Relaxed structures: Fm-3m TaN(100) on R-3c AlF3(01-12)

5 cells of TaN(100) on 2 of AlF3(01-12), with [01-3] along [20-2-1]; the film is strained by +1.8% and −2.3% in the plane and +0.4% along its normal. The learned potential PET-MAD placed the film on the substrate, for up to three pairs of terminations. DFT then relaxed up to 6 Å on each side of the interface, with the rest of the substrate held and the rest of the film rigid, and the same atoms of each slab alone.

The interface (24 Al, 72 F, 30 N and 30 Ta atoms), relaxed in r2SCAN+rVV10:
156
Lattice="4.7951 4.9969 0 -4.7951 4.9969 0 0 0 48" pbc="T T F"
F -0.484 1.122 6.852
F -0.484 6.119 6.852
F 1.519 2.048 8.233
F -3.69 4.502 8.178
F 1.105 4.502 8.178
F 1.519 7.045 8.233
Al 0.034 0.986 8.433
Al 0.034 5.983 8.433
Al -2.402 3.463 8.782
Al 2.393 3.463 8.782
F -0.945 2.482 8.944
F -1.369 4.879 8.895
F 3.426 4.879 8.895
F -0.945 7.479 8.944
F 0.468 0.884 10.287
F 0.468 5.881 10.287
F -2.943 3.39 10.426
F 1.852 3.39 10.426
F -1.443 1.811 11.728
F -0.96 4.304 11.725
F 3.835 4.304 11.725
F -1.443 6.808 11.728
Al 0.007 0.793 12.047
Al 0.007 5.79 12.047
Al -2.393 3.288 12.126
Al 2.402 3.288 12.126
F 0.957 2.273 12.444
F -3.354 4.771 12.444
F 1.441 4.771 12.444
F 0.956 7.269 12.444
F -0.484 0.692 13.823
F -1.913 3.191 13.823
F 2.882 3.191 13.823
F -0.485 5.689 13.823
F 1.441 1.61 15.203
F -3.839 4.108 15.203
F 0.956 4.108 15.203
F 1.441 6.607 15.203
Al 0 0.593 15.552
Al -2.398 3.092 15.552
Al 2.398 3.092 15.552
Al 0 5.59 15.552
F -0.956 2.075 15.901
F -1.441 4.573 15.901
F 3.354 4.573 15.901
F -0.956 7.072 15.901
F 1.913 2.993 17.28
F -4.311 5.491 17.28
F 0.484 5.491 17.28
F 1.913 7.99 17.28
F -0.957 3.911 18.66
F -1.441 6.409 18.66
F 3.354 6.409 18.66
F -0.957 8.908 18.66
Al 0 0.395 19.009
Al -2.398 2.894 19.009
Al 2.398 2.894 19.009
Al 0 5.392 19.009
F 0.956 1.877 19.358
F -3.354 4.376 19.358
F 1.441 4.376 19.358
F 0.957 6.874 19.358
F -1.913 2.795 20.737
F -0.484 5.293 20.737
F 4.311 5.293 20.737
F -1.913 7.792 20.737
F 0.946 3.723 22.139
F -3.351 6.231 22.056
F 0.925 8.682 22.086
F 1.421 6.199 22.228
Al 0.022 0.206 22.422
Al -2.411 2.691 22.464
Al 2.39 2.716 22.465
Al -0.043 5.18 22.542
F -0.949 1.68 22.813
F -1.517 4.194 22.756
F 3.373 4.198 22.825
F -0.981 6.692 22.83
F -4.112 5.116 24.117
F 1.872 2.583 24.203
F 1.952 7.702 24.227
F 0.238 4.971 24.287
F 3.431 6 25.372
F -0.943 8.609 25.38
Al -4.721 5.024 25.728
F -1.604 6.013 25.694
Al 2.4 2.595 25.914
F -1.121 3.482 25.945
Al 2.311 7.359 25.944
F 0.767 6.54 26.031
F 1.37 3.999 26.249
Al -0.163 5.014 26.276
F 0.893 1.47 26.421
F -3.531 3.935 26.511
F 2.648 6.577 27.493
F -1.634 7.868 27.485
N 0.489 7.148 29.236
N -1.393 3.229 29.3
N 1.453 4.17 29.296
Ta -0.427 5.147 29.259
N 4.337 5.153 29.26
N -2.433 6.078 29.294
Ta 0.49 2.159 29.647
Ta -3.383 4.105 29.626
Ta 2.455 6.24 29.562
Ta -1.469 8.097 29.562
Ta 0.453 7.049 31.547
Ta -1.451 3.142 31.569
Ta 1.374 4.103 31.568
Ta 4.284 5.104 31.551
Ta -2.325 6.163 31.567
N 0.477 2.099 31.84
N -3.361 4.163 31.796
N 2.39 6.12 31.847
N -1.437 8.171 31.86
N -0.489 5.128 31.959
N -1.444 3.23 33.791
N 1.438 4.218 33.8
N 4.316 5.226 33.778
N -2.402 6.233 33.793
N 0.483 7.231 33.771
Ta 0.48 2.245 34.106
Ta -3.354 4.247 34.104
Ta -0.477 5.259 34.107
Ta 2.403 6.244 34.093
Ta -1.43 8.255 34.103
Ta -1.441 2.846 36.087
Ta 1.436 3.846 36.087
Ta 4.313 4.845 36.087
Ta -2.4 5.845 36.087
Ta 0.477 6.844 36.087
N 0.474 1.836 36.291
N -3.363 3.834 36.291
N -0.486 4.834 36.291
N 2.391 5.833 36.291
N -1.445 7.832 36.291
N -1.443 2.925 38.298
N 1.434 3.925 38.298
N 4.312 4.924 38.298
N -2.402 5.924 38.298
N 0.475 6.923 38.298
Ta 0.476 1.92 38.551
Ta -3.36 3.919 38.551
Ta -0.483 4.918 38.551
Ta 2.394 5.917 38.551
Ta -1.442 7.916 38.551
Ta -1.435 2.809 40.475
Ta 1.443 3.809 40.475
Ta 4.32 4.808 40.475
Ta -2.393 5.807 40.475
Ta 0.484 6.807 40.475
N 0.482 1.813 40.837
N -3.354 3.812 40.837
N -0.477 4.811 40.837
N 2.4 5.811 40.837
N -1.436 7.809 40.837

The strained slab of Fm-3m TaN(100) alone (30 N and 30 Ta atoms), relaxed in r2SCAN+rVV10:
60
Lattice="4.7951 4.9969 0 -4.7951 4.9969 0 0 0 25.6" pbc="T T F"
N 4.21 5.418 6.948
N -2.502 6.419 6.949
N -1.543 3.42 6.956
N 1.332 4.418 6.954
N 0.376 7.419 6.954
Ta 0.375 2.414 7.361
Ta 3.253 3.418 7.36
Ta -3.459 4.421 7.361
Ta -0.583 5.419 7.361
Ta 2.294 6.415 7.362
Ta -1.547 3.394 9.295
Ta 1.33 4.395 9.295
Ta 4.208 5.395 9.294
Ta -2.505 6.393 9.294
Ta 0.37 7.391 9.295
N 0.375 2.406 9.558
N 3.252 3.405 9.557
N -3.462 4.403 9.557
N -0.585 5.402 9.559
N 2.292 6.403 9.559
N -1.528 3.484 11.501
N 1.349 4.484 11.501
N 4.226 5.483 11.499
N -2.487 6.482 11.499
N 0.39 7.482 11.5
Ta 0.399 2.511 11.85
Ta 3.276 3.511 11.85
Ta -3.438 4.51 11.85
Ta -0.561 5.51 11.85
Ta 2.317 6.509 11.85
Ta -1.571 3.114 13.822
Ta 1.306 4.114 13.822
Ta 4.183 5.113 13.822
Ta -2.531 6.113 13.822
Ta 0.346 7.112 13.822
N 0.343 2.104 14.026
N -3.493 4.102 14.026
N -0.616 5.102 14.026
N 2.261 6.101 14.026
N -1.575 8.1 14.026
N -1.573 3.193 16.034
N 1.304 4.193 16.034
N 4.181 5.192 16.034
N -2.532 6.191 16.034
N 0.345 7.191 16.034
Ta 0.345 2.188 16.286
Ta -3.491 4.186 16.286
Ta -0.614 5.186 16.286
Ta 2.263 6.185 16.286
Ta -1.573 8.184 16.286
Ta -1.565 3.077 18.21
Ta 1.312 4.077 18.21
Ta 4.189 5.076 18.21
Ta -2.524 6.075 18.21
Ta 0.353 7.075 18.21
N 0.352 2.081 18.573
N -3.485 4.08 18.573
N -0.607 5.079 18.573
N 2.27 6.079 18.573
N -1.566 8.077 18.573
